Relaxed structures from a DFT study of SiH2I2 adsorbed on dried amorphous SiO2, with strained, exposed Si and 1.4 free OH per nm²

They can include metastable forms and reference structures, such as a clean host or a free molecule. Learned potentials proposed many of the starting structures, and made any amorphous part.

A slab (H10I2O58Si30), relaxed in r2SCAN+rVV10 with the first 34 atoms held:
100
Lattice="12.0481 0 0 -0.1842 12.0409 0 0 0 31" pbc="T T F"
H 6.495 8.504 5
H 1.397 2.37 5.221
H 5.891 4.253 5.189
H 11.44 11.547 5.236
O 0.269 11.591 5.618
O 0.771 2.226 5.933
O 8.161 3.645 6.092
H 10.633 4.226 6.212
Si 6.606 3.958 6.436
Si 6.571 8.685 6.449
Si 0.771 0.764 6.654
O 7.192 10.182 6.744
H 2.94 4.14 6.884
Si 9.444 3.98 7.027
O 5.941 2.668 7.147
O 7.549 7.546 7.092
O 5.076 8.57 7.086
O 2.237 0.405 7.21
O 6.488 5.182 7.481
O 9.145 0.083 7.704
O 11.695 0.874 7.784
O 9.067 5.368 7.81
O 3.884 10.753 7.875
O 9.703 2.679 7.951
Si 7.654 6.183 7.968
Si 7.948 10.878 8
Si 3.326 0.06 8.346
Si 10.2 1.178 8.301
Si 4.285 9.267 8.312
O 8.806 9.659 8.647
O 2.967 8.441 8.835
O 6.863 11.426 9.101
O 5.329 9.28 9.562
O 2.308 11.819 9.685
Si 2.972 4.3 8.356
O 3.071 5.891 8.53
Si 5.338 2.508 8.635
O 4.489 1.139 8.652
O 4.324 3.693 9.004
O 1.733 3.657 9.206
O 7.398 6.403 9.554
Si 2.864 7.044 9.614
O 6.584 2.66 9.657
O 10.467 1.084 9.869
O 1.416 6.797 10.3
Si 9.112 9.531 10.277
O 9.168 3.253 10.542
O 4.1 7.13 10.674
O 10.525 10.174 10.729
Si 7.073 11.63 10.679
O 8.115 0.945 10.84
Si 7.734 2.524 10.76
Si 1.369 3.331 10.767
O 9.019 8.001 10.785
Si 10.455 2.304 10.921
O 11.811 3.163 10.892
Si 7.747 7.008 11.014
Si 5.058 8.423 10.958
O 7.955 10.344 11.086
Si 2.025 0.299 11.155
O 2.102 1.938 11.206
O 6.463 7.871 11.526
O 0.306 11.931 11.48
O 1.795 4.624 11.69
O 5.801 11.938 11.651
Si 1.223 6.168 11.79
O 4.335 9.397 12.02
Si 11.346 10.77 12.005
O 8.084 5.901 12.149
O 7.23 2.96 12.207
O 2.822 11.635 12.244
O 10.198 1.595 12.329
O 11.761 6.107 12.382
O 0.255 9.578 12.536
O 1.952 7.319 12.707
Si 3.615 10.444 13.022
O 10.27 11.33 13.147
Si 9.345 0.52 13.237
Si 6.276 0.085 13.282
H 3.71 1.904 13.277
O 7.706 11.715 13.319
Si 1.207 8.599 13.421
Si 7.566 2.654 13.769
Si 8.28 5.699 13.769
O 2.483 9.574 13.875
O 4.854 11.194 13.866
O 6.283 1.576 14.015
Si 11.424 6.382 13.977
O 9.812 6.175 14.114
O 8.84 1.736 14.265
O 7.892 4.173 14.281
O 0.074 7.84 14.362
H 7.314 7.574 14.513
Si 3.352 2.32 14.637
O 7.241 6.622 14.599
I 0.919 1.892 14.806
H -0.037 4.415 14.93
I 3.985 4.645 14.91
O 0.15 5.359 14.954
H 3.958 1.507 15.704

A slab (H10I2O58Si30), relaxed in r2SCAN+rVV10 with the first 34 atoms held:
100
Lattice="12.0481 0 0 -0.1842 12.0409 0 0 0 31" pbc="T T F"
H 6.495 8.504 5
H 1.397 2.37 5.221
H 5.891 4.253 5.189
H 11.44 11.547 5.236
O 0.269 11.591 5.618
O 0.771 2.226 5.933
O 8.161 3.645 6.092
H 10.633 4.226 6.212
Si 6.606 3.958 6.436
Si 6.571 8.685 6.449
Si 0.771 0.764 6.654
O 7.192 10.182 6.744
H 2.94 4.14 6.884
Si 9.444 3.98 7.027
O 5.941 2.668 7.147
O 7.549 7.546 7.092
O 5.076 8.57 7.086
O 2.237 0.405 7.21
O 6.488 5.182 7.481
O 9.145 0.083 7.704
O 11.695 0.874 7.784
O 9.067 5.368 7.81
O 3.884 10.753 7.875
O 9.703 2.679 7.951
Si 7.654 6.183 7.968
Si 7.948 10.878 8
Si 3.326 0.06 8.346
Si 10.2 1.178 8.301
Si 4.285 9.267 8.312
O 8.806 9.659 8.647
O 2.967 8.441 8.835
O 6.863 11.426 9.101
O 5.329 9.28 9.562
O 2.308 11.819 9.685
Si 2.978 4.297 8.355
O 3.078 5.889 8.521
Si 5.341 2.506 8.635
O 4.487 1.141 8.651
O 4.331 3.695 9.006
O 1.741 3.654 9.209
O 7.389 6.409 9.55
O 6.592 2.652 9.65
Si 2.862 7.041 9.605
O 10.469 1.079 9.869
O 1.404 6.792 10.271
Si 9.113 9.531 10.276
O 9.175 3.248 10.54
O 4.096 7.125 10.67
O 10.528 10.172 10.724
Si 7.071 11.626 10.681
O 8.118 0.94 10.848
Si 7.739 2.519 10.756
Si 1.375 3.328 10.769
O 9.015 8 10.784
Si 10.461 2.299 10.922
O 11.815 3.159 10.89
Si 7.74 7.012 11.008
Si 5.049 8.423 10.957
O 7.956 10.341 11.084
Si 2.034 0.299 11.161
O 2.104 1.938 11.213
O 6.455 7.871 11.53
O 0.315 11.925 11.497
O 5.795 11.931 11.643
O 1.788 4.634 11.683
Si 1.201 6.171 11.762
O 4.319 9.391 12.016
Si 11.344 10.764 12.005
O 8.068 5.894 12.133
O 7.232 2.967 12.197
O 10.209 1.594 12.335
O 11.737 6.116 12.349
O 2.829 11.639 12.25
O 0.234 9.564 12.551
O 1.938 7.318 12.674
Si 3.61 10.441 13.026
O 10.263 11.326 13.141
Si 9.337 0.514 13.229
Si 6.262 0.082 13.278
O 7.696 11.713 13.312
Si 1.202 8.584 13.418
H 4.605 4.547 13.482
Si 7.557 2.641 13.757
Si 8.257 5.688 13.751
Si 11.398 6.365 13.948
O 2.471 9.567 13.87
O 4.859 11.174 13.864
O 6.266 1.579 13.989
O 9.785 6.173 14.098
O 8.832 1.729 14.257
O 7.89 4.159 14.274
H 7.061 7.5 14.349
O 0.079 7.8 14.358
O 7.188 6.577 14.576
I 2.551 2.526 14.946
Si 4.25 4.293 14.895
H 11.831 4.384 14.927
O 0.101 5.288 14.891
H 5.398 3.791 15.674
I 3.504 6.362 15.932

A slab (H10I2O58Si30), relaxed in r2SCAN+rVV10 with the first 34 atoms held:
100
Lattice="12.0481 0 0 -0.1842 12.0409 0 0 0 31" pbc="T T F"
H 6.495 8.504 5
H 1.397 2.37 5.221
H 5.891 4.253 5.189
H 11.44 11.547 5.236
O 0.269 11.591 5.618
O 0.771 2.226 5.933
O 8.161 3.645 6.092
H 10.633 4.226 6.212
Si 6.606 3.958 6.436
Si 6.571 8.685 6.449
Si 0.771 0.764 6.654
O 7.192 10.182 6.744
H 2.94 4.14 6.884
Si 9.444 3.98 7.027
O 5.941 2.668 7.147
O 7.549 7.546 7.092
O 5.076 8.57 7.086
O 2.237 0.405 7.21
O 6.488 5.182 7.481
O 9.145 0.083 7.704
O 11.695 0.874 7.784
O 9.067 5.368 7.81
O 3.884 10.753 7.875
O 9.703 2.679 7.951
Si 7.654 6.183 7.968
Si 7.948 10.878 8
Si 3.326 0.06 8.346
Si 10.2 1.178 8.301
Si 4.285 9.267 8.312
O 8.806 9.659 8.647
O 2.967 8.441 8.835
O 6.863 11.426 9.101
O 5.329 9.28 9.562
O 2.308 11.819 9.685
Si 2.977 4.299 8.355
O 3.074 5.891 8.524
Si 5.34 2.506 8.635
O 4.487 1.14 8.651
O 4.329 3.694 9.006
O 1.737 3.66 9.207
O 6.591 2.65 9.649
O 7.393 6.408 9.55
Si 2.865 7.042 9.609
O 10.463 1.078 9.869
O 1.413 6.791 10.289
Si 9.117 9.53 10.275
O 9.17 3.246 10.547
O 4.101 7.123 10.67
O 10.53 10.175 10.723
Si 7.073 11.623 10.681
Si 7.732 2.521 10.763
Si 1.371 3.324 10.763
O 9.021 7.999 10.783
O 8.112 0.942 10.859
Si 10.457 2.296 10.925
O 11.813 3.155 10.886
Si 7.744 7.012 11.01
Si 5.053 8.423 10.957
O 7.961 10.341 11.083
Si 2.037 0.298 11.162
O 2.113 1.939 11.204
O 6.461 7.876 11.524
O 0.317 11.927 11.496
O 5.796 11.914 11.645
O 1.789 4.622 11.692
Si 1.209 6.166 11.777
O 4.316 9.386 12.016
Si 11.346 10.768 12.005
O 8.071 5.896 12.136
O 7.213 2.974 12.197
O 2.837 11.639 12.246
O 10.211 1.589 12.336
O 11.746 6.105 12.367
O 0.24 9.564 12.54
O 1.944 7.306 12.701
Si 3.612 10.438 13.025
O 10.267 11.328 13.145
Si 9.335 0.516 13.232
Si 6.269 0.067 13.278
O 7.703 11.7 13.319
H 4.106 3.279 13.364
Si 1.201 8.589 13.418
Si 7.538 2.646 13.76
Si 8.255 5.693 13.757
O 2.471 9.566 13.87
O 4.861 11.165 13.867
O 6.263 1.563 13.979
Si 11.397 6.373 13.96
O 9.786 6.179 14.1
O 8.82 1.737 14.248
O 7.873 4.168 14.27
H 2.712 5.002 14.437
O 0.074 7.814 14.36
H 7.247 7.561 14.472
Si 3.33 3.673 14.555
O 7.207 6.609 14.58
I 1.524 2.02 14.831
H 11.853 4.398 14.949
O 0.093 5.315 14.931
I 4.791 3.697 16.502

A slab (H10I2O58Si30), relaxed in r2SCAN+rVV10 with the first 34 atoms held:
100
Lattice="12.0481 0 0 -0.1842 12.0409 0 0 0 31" pbc="T T F"
H 6.495 8.504 5
H 1.397 2.37 5.221
H 5.891 4.253 5.189
H 11.44 11.547 5.236
O 0.269 11.591 5.618
O 0.771 2.226 5.933
O 8.161 3.645 6.092
H 10.633 4.226 6.212
Si 6.606 3.958 6.436
Si 6.571 8.685 6.449
Si 0.771 0.764 6.654
O 7.192 10.182 6.744
H 2.94 4.14 6.884
Si 9.444 3.98 7.027
O 5.941 2.668 7.147
O 7.549 7.546 7.092
O 5.076 8.57 7.086
O 2.237 0.405 7.21
O 6.488 5.182 7.481
O 9.145 0.083 7.704
O 11.695 0.874 7.784
O 9.067 5.368 7.81
O 3.884 10.753 7.875
O 9.703 2.679 7.951
Si 7.654 6.183 7.968
Si 7.948 10.878 8
Si 3.326 0.06 8.346
Si 10.2 1.178 8.301
Si 4.285 9.267 8.312
O 8.806 9.659 8.647
O 2.967 8.441 8.835
O 6.863 11.426 9.101
O 5.329 9.28 9.562
O 2.308 11.819 9.685
Si 2.977 4.297 8.352
O 3.072 5.889 8.523
Si 5.339 2.506 8.635
O 4.485 1.141 8.652
O 4.329 3.695 9.006
O 1.736 3.647 9.193
O 7.392 6.405 9.552
Si 2.865 7.042 9.607
O 6.588 2.648 9.651
O 10.464 1.08 9.869
O 1.411 6.792 10.283
Si 9.111 9.529 10.277
O 9.165 3.249 10.547
Si 1.362 3.326 10.75
O 4.099 7.124 10.668
O 10.528 10.164 10.731
Si 7.072 11.627 10.682
Si 7.729 2.522 10.765
O 9.014 7.998 10.784
O 8.116 0.943 10.859
Si 10.453 2.301 10.922
O 11.804 3.17 10.876
Si 7.739 7.01 11.011
Si 5.051 8.423 10.957
O 7.957 10.342 11.084
Si 2.025 0.289 11.158
O 2.079 1.931 11.206
O 6.457 7.874 11.526
O 0.312 11.91 11.499
O 5.797 11.931 11.648
O 1.798 4.621 11.67
Si 1.223 6.164 11.773
O 4.316 9.394 12.011
Si 11.339 10.755 12.015
O 8.075 5.899 12.142
O 7.212 2.974 12.201
O 10.22 1.594 12.336
O 2.824 11.641 12.254
O 11.766 6.096 12.374
O 0.227 9.554 12.566
O 1.955 7.314 12.685
Si 3.613 10.441 13.027
O 10.26 11.328 13.146
Si 9.337 0.522 13.23
Si 6.269 0.08 13.283
H 3.69 2.036 13.288
O 7.702 11.711 13.319
Si 1.211 8.581 13.423
Si 7.541 2.655 13.763
Si 8.27 5.697 13.761
O 2.477 9.564 13.871
O 4.863 11.171 13.863
O 6.27 1.572 14.001
Si 11.417 6.354 13.966
H 1.622 3.08 14.062
O 9.803 6.174 14.104
O 8.826 1.745 14.246
O 7.893 4.173 14.276
Si 3.03 2.769 14.377
O 0.107 7.783 14.374
H 7.308 7.579 14.499
O 7.239 6.627 14.595
I 4.272 4.833 14.712
O 0.085 5.257 14.922
H 11.664 4.438 15.091
I 3.01 1.322 16.345

A slab (H10I2O58Si30), relaxed in r2SCAN+rVV10 with the first 34 atoms held:
100
Lattice="12.0481 0 0 -0.1842 12.0409 0 0 0 31" pbc="T T F"
H 6.495 8.504 5
H 1.397 2.37 5.221
H 5.891 4.253 5.189
H 11.44 11.547 5.236
O 0.269 11.591 5.618
O 0.771 2.226 5.933
O 8.161 3.645 6.092
H 10.633 4.226 6.212
Si 6.606 3.958 6.436
Si 6.571 8.685 6.449
Si 0.771 0.764 6.654
O 7.192 10.182 6.744
H 2.94 4.14 6.884
Si 9.444 3.98 7.027
O 5.941 2.668 7.147
O 7.549 7.546 7.092
O 5.076 8.57 7.086
O 2.237 0.405 7.21
O 6.488 5.182 7.481
O 9.145 0.083 7.704
O 11.695 0.874 7.784
O 9.067 5.368 7.81
O 3.884 10.753 7.875
O 9.703 2.679 7.951
Si 7.654 6.183 7.968
Si 7.948 10.878 8
Si 3.326 0.06 8.346
Si 10.2 1.178 8.301
Si 4.285 9.267 8.312
O 8.806 9.659 8.647
O 2.967 8.441 8.835
O 6.863 11.426 9.101
O 5.329 9.28 9.562
O 2.308 11.819 9.685
Si 2.931 4.273 8.347
O 2.95 5.871 8.474
O 4.48 1.157 8.657
Si 5.338 2.531 8.665
O 4.309 3.723 8.986
O 1.717 3.582 9.204
O 7.369 6.438 9.534
Si 2.845 7.021 9.573
O 6.483 2.705 9.824
O 10.381 1.057 9.88
O 1.405 6.82 10.293
Si 9.171 9.544 10.255
O 9.079 3.229 10.606
O 4.148 7.016 10.557
O 9.04 8.018 10.739
O 10.603 10.145 10.692
Si 7.071 11.578 10.673
Si 1.321 3.281 10.764
O 7.968 0.95 10.948
Si 10.374 2.276 10.941
Si 7.64 2.538 10.948
O 11.759 3.096 10.885
Si 5.028 8.355 10.9
Si 7.748 7.067 10.969
O 8.06 10.383 11.086
Si 2.046 0.263 11.181
O 2.074 1.909 11.258
O 6.451 7.898 11.507
O 0.339 11.875 11.55
O 1.712 4.611 11.649
O 5.745 11.633 11.595
Si 1.203 6.169 11.769
O 4.121 9.231 11.893
Si 11.351 10.714 12.024
O 8.136 5.954 12.062
O 10.11 1.558 12.348
O 2.867 11.586 12.254
O 11.761 6.18 12.402
O 7.315 2.902 12.494
O 0.217 9.492 12.577
O 1.987 7.276 12.694
Si 3.577 10.293 12.972
O 10.227 11.275 13.123
Si 5.993 11.819 13.212
Si 9.296 0.457 13.269
Si 1.24 8.549 13.431
O 7.624 11.705 13.362
Si 8.565 5.827 13.628
O 5.689 1.208 13.802
O 4.894 10.771 13.832
O 9.051 4.279 13.88
O 2.463 9.528 13.899
Si 8.078 2.964 13.967
I 4.17 4.186 14.038
Si 11.403 6.511 13.984
O 9.81 6.795 13.993
O 8.904 1.605 14.402
H 3.212 1.171 14.452
H 6.49 5.839 14.493
O 0.242 7.796 14.482
O 7.352 6.254 14.602
Si 4.493 1.852 14.698
H 11.224 4.51 14.905
O 11.807 5.275 14.943
H 7.084 3.215 15.006
I 5.035 1.649 17.055

A slab (H10I2O58Si30), relaxed in r2SCAN+rVV10 with the first 34 atoms held:
100
Lattice="12.0481 0 0 -0.1842 12.0409 0 0 0 31" pbc="T T F"
H 6.495 8.504 5
H 1.397 2.37 5.221
H 5.891 4.253 5.189
H 11.44 11.547 5.236
O 0.269 11.591 5.618
O 0.771 2.226 5.933
O 8.161 3.645 6.092
H 10.633 4.226 6.212
Si 6.606 3.958 6.436
Si 6.571 8.685 6.449
Si 0.771 0.764 6.654
O 7.192 10.182 6.744
H 2.94 4.14 6.884
Si 9.444 3.98 7.027
O 5.941 2.668 7.147
O 7.549 7.546 7.092
O 5.076 8.57 7.086
O 2.237 0.405 7.21
O 6.488 5.182 7.481
O 9.145 0.083 7.704
O 11.695 0.874 7.784
O 9.067 5.368 7.81
O 3.884 10.753 7.875
O 9.703 2.679 7.951
Si 7.654 6.183 7.968
Si 7.948 10.878 8
Si 3.326 0.06 8.346
Si 10.2 1.178 8.301
Si 4.285 9.267 8.312
O 8.806 9.659 8.647
O 2.967 8.441 8.835
O 6.863 11.426 9.101
O 5.329 9.28 9.562
O 2.308 11.819 9.685
Si 3.093 4.312 8.329
O 3.162 5.903 8.495
Si 5.373 2.485 8.628
O 4.472 1.151 8.663
O 4.436 3.726 9.017
O 1.874 3.617 9.128
O 6.695 2.55 9.536
O 7.339 6.399 9.544
Si 2.865 7.032 9.582
O 10.436 1.149 9.895
O 1.384 6.748 10.183
Si 9.085 9.452 10.258
O 11.793 3.377 10.456
Si 1.354 3.354 10.635
O 10.541 10.036 10.588
O 9.127 3.246 10.696
O 4.056 7.13 10.687
Si 7.106 11.573 10.719
Si 7.715 2.442 10.752
O 8.958 7.933 10.792
O 8.135 0.889 10.91
Si 10.547 2.45 10.856
Si 7.66 6.973 11.023
Si 4.998 8.439 10.968
Si 1.936 0.298 11.101
O 7.994 10.298 11.117
O 1.937 1.934 11.191
O 0.24 11.848 11.272
O 6.397 7.87 11.54
O 1.76 4.605 11.616
Si 1.139 6.123 11.664
Si 11.307 10.709 11.835
O 5.9 11.74 11.811
O 4.201 9.4 12.003
O 6.934 2.872 12.075
O 7.949 5.811 12.118
O 11.659 6.042 12.212
O 2.621 11.597 12.237
O 10.843 2.015 12.382
O 0.117 9.509 12.498
O 1.834 7.261 12.611
O 10.271 11.469 12.844
Si 3.368 10.38 13.003
Si 10.247 0.937 13.44
Si 1.047 8.495 13.351
Si 7.439 2.424 13.548
Si 5.836 11.886 13.458
O 8.716 1.428 13.677
Si 8.217 5.473 13.702
Si 11.34 6.208 13.823
O 2.285 9.468 13.85
O 4.441 11.188 13.932
O 6.216 1.395 13.989
O 9.756 5.915 14.016
O 7.871 3.901 14.137
O 7.024 10.974 14.095
O -0.053 7.667 14.271
O 7.296 6.423 14.637
H 10.97 1.045 14.711
H 11.871 4.229 14.723
O 0.135 5.136 14.7
H 6.429 6.099 14.887
H 6.257 8.991 15.509
Si 7.175 10.141 15.482
I 9.457 9.356 15.662
I 6.614 11.601 17.363
